Relaxed surfaces of GeInHf2Te2 (P63/mmc)

Miller indices refer to the conventional cell with roughly a = 3.9 Å, c = 22.9 Å. A slab's termination, or an adsorbate's site, needn't be the most stable one. Unless it was free, the lattice is the bulk crystal's, which may come from another functional.

A (0001) slab (4 Ge, 8 Hf, 4 In and 8 Te atoms), relaxed in RPBE:
24
Lattice="3.9984 0 0 0 6.9254 0 0 0 38.5248" pbc="T T F"
In 0 6.875 7.882
Te 1.999 1.179 10.039
Te 0 4.594 10.042
Hf 0 2.318 11.936
Hf 1.999 5.77 11.876
Ge 0 0.004 13.345
Ge 1.999 3.468 13.354
Hf 1.999 1.156 14.808
Hf 0 4.627 14.794
Te 0 2.318 16.657
Te 1.999 5.774 16.656
In 0 0.007 19.232
In 1.999 3.469 19.293
Te 0 2.311 21.869
Te 1.999 5.781 21.868
Hf 1.999 1.164 23.731
Hf 0 4.619 23.717
Ge 0 0.006 25.17
Ge 1.999 3.466 25.18
Hf 0 2.307 26.649
Hf 1.999 5.781 26.589
Te 1.999 1.131 28.483
Te 0 4.642 28.486
In 1.999 3.413 30.643

A (0001) slab with H added as an adsorbate (8 Ge, 1 H, 16 Hf, 8 In and 16 Te atoms), relaxed in RPBE with the first 42 atoms held:
49
Lattice="3.9984 6.9254 0 -3.9984 6.9254 0 0 0 38.5248" pbc="T T F"
In 0 6.875 6.632
In 0 13.801 6.632
Te 0 4.594 8.792
Te -1.999 8.105 8.789
Te 1.999 8.105 8.789
Te 0 11.519 8.792
Hf -1.999 5.77 10.626
Hf 1.999 5.77 10.626
Hf 0 2.318 10.686
Hf 0 9.243 10.686
Ge 0 0.004 12.095
Ge -1.999 3.468 12.104
Ge 1.999 3.468 12.104
Ge 0 6.929 12.095
Hf 0 4.627 13.544
Hf 0 11.553 13.544
Hf -1.999 8.082 13.558
Hf 1.999 8.082 13.558
Te 0 2.318 15.407
Te -1.999 5.774 15.406
Te 1.999 5.774 15.406
Te 0 9.243 15.407
In 0 0.007 17.982
In -1.999 3.469 18.043
In 1.999 3.469 18.043
In 0 6.932 17.982
Te 0 2.311 20.619
Te -1.999 5.781 20.618
Te 1.999 5.781 20.618
Te 0 9.236 20.619
Hf 0 4.619 22.467
Hf -1.999 8.09 22.481
Hf 1.999 8.09 22.481
Hf 0 11.544 22.467
Ge 0 0.006 23.92
Ge -1.999 3.466 23.93
Ge 1.999 3.466 23.93
Ge 0 6.931 23.92
Hf -1.999 5.781 25.339
Hf 1.999 5.781 25.339
Hf 0 2.307 25.399
Hf 0 9.233 25.399
Te 0 4.626 27.218
Te -1.997 8.068 27.208
Te 1.997 8.068 27.208
Te 0 11.567 27.168
In -2.044 10.05 29.755
In 2.044 10.05 29.755
H 0 2.605 30.13

A (0001) slab with H added as an adsorbate (8 Ge, 1 H, 16 Hf, 8 In and 16 Te atoms), relaxed in RPBE with the first 42 atoms held:
49
Lattice="3.9984 6.9254 0 -3.9984 6.9254 0 0 0 38.5248" pbc="T T F"
In 0 6.875 6.632
In 0 13.801 6.632
Te 0 4.594 8.792
Te -1.999 8.105 8.789
Te 1.999 8.105 8.789
Te 0 11.519 8.792
Hf -1.999 5.77 10.626
Hf 1.999 5.77 10.626
Hf 0 2.318 10.686
Hf 0 9.243 10.686
Ge 0 0.004 12.095
Ge -1.999 3.468 12.104
Ge 1.999 3.468 12.104
Ge 0 6.929 12.095
Hf 0 4.627 13.544
Hf 0 11.553 13.544
Hf -1.999 8.082 13.558
Hf 1.999 8.082 13.558
Te 0 2.318 15.407
Te -1.999 5.774 15.406
Te 1.999 5.774 15.406
Te 0 9.243 15.407
In 0 0.007 17.982
In -1.999 3.469 18.043
In 1.999 3.469 18.043
In 0 6.932 17.982
Te 0 2.311 20.619
Te -1.999 5.781 20.618
Te 1.999 5.781 20.618
Te 0 9.236 20.619
Hf 0 4.619 22.467
Hf -1.999 8.09 22.481
Hf 1.999 8.09 22.481
Hf 0 11.544 22.467
Ge 0 0.006 23.92
Ge -1.999 3.466 23.93
Ge 1.999 3.466 23.93
Ge 0 6.931 23.92
Hf -1.999 5.781 25.339
Hf 1.999 5.781 25.339
Hf 0 2.307 25.399
Hf 0 9.233 25.399
Te 0 4.637 27.215
Te -1.999 8.075 27.195
Te 1.999 8.058 27.189
Te 0 11.563 27.215
In 1.999 10.17 29.52
In 1.999 5.411 29.992
H 1.999 3.525 30.244

A (0001) slab (8 Ge, 16 Hf, 8 In and 16 Te atoms), relaxed in RPBE with the first 42 atoms held:
48
Lattice="3.9984 6.9254 0 -3.9984 6.9254 0 0 0 38.5248" pbc="T T F"
In 0 6.875 6.632
In 0 13.801 6.632
Te 0 4.594 8.792
Te -1.999 8.105 8.789
Te 1.999 8.105 8.789
Te 0 11.519 8.792
Hf -1.999 5.77 10.626
Hf 1.999 5.77 10.626
Hf 0 2.318 10.686
Hf 0 9.243 10.686
Ge 0 0.004 12.095
Ge -1.999 3.468 12.104
Ge 1.999 3.468 12.104
Ge 0 6.929 12.095
Hf 0 4.627 13.544
Hf 0 11.553 13.544
Hf -1.999 8.082 13.558
Hf 1.999 8.082 13.558
Te 0 2.318 15.407
Te -1.999 5.774 15.406
Te 1.999 5.774 15.406
Te 0 9.243 15.407
In 0 0.007 17.982
In -1.999 3.469 18.043
In 1.999 3.469 18.043
In 0 6.932 17.982
Te 0 2.311 20.619
Te -1.999 5.781 20.618
Te 1.999 5.781 20.618
Te 0 9.236 20.619
Hf 0 4.619 22.467
Hf -1.999 8.09 22.481
Hf 1.999 8.09 22.481
Hf 0 11.544 22.467
Ge 0 0.006 23.92
Ge -1.999 3.466 23.93
Ge 1.999 3.466 23.93
Ge 0 6.931 23.92
Hf -1.999 5.781 25.339
Hf 1.999 5.781 25.339
Hf 0 2.307 25.399
Hf 0 9.233 25.399
Te 0 4.639 27.237
Te -1.998 8.055 27.236
Te 1.998 8.055 27.236
Te 0 11.562 27.239
In -2.001 10.332 29.395
In 2.001 10.332 29.395
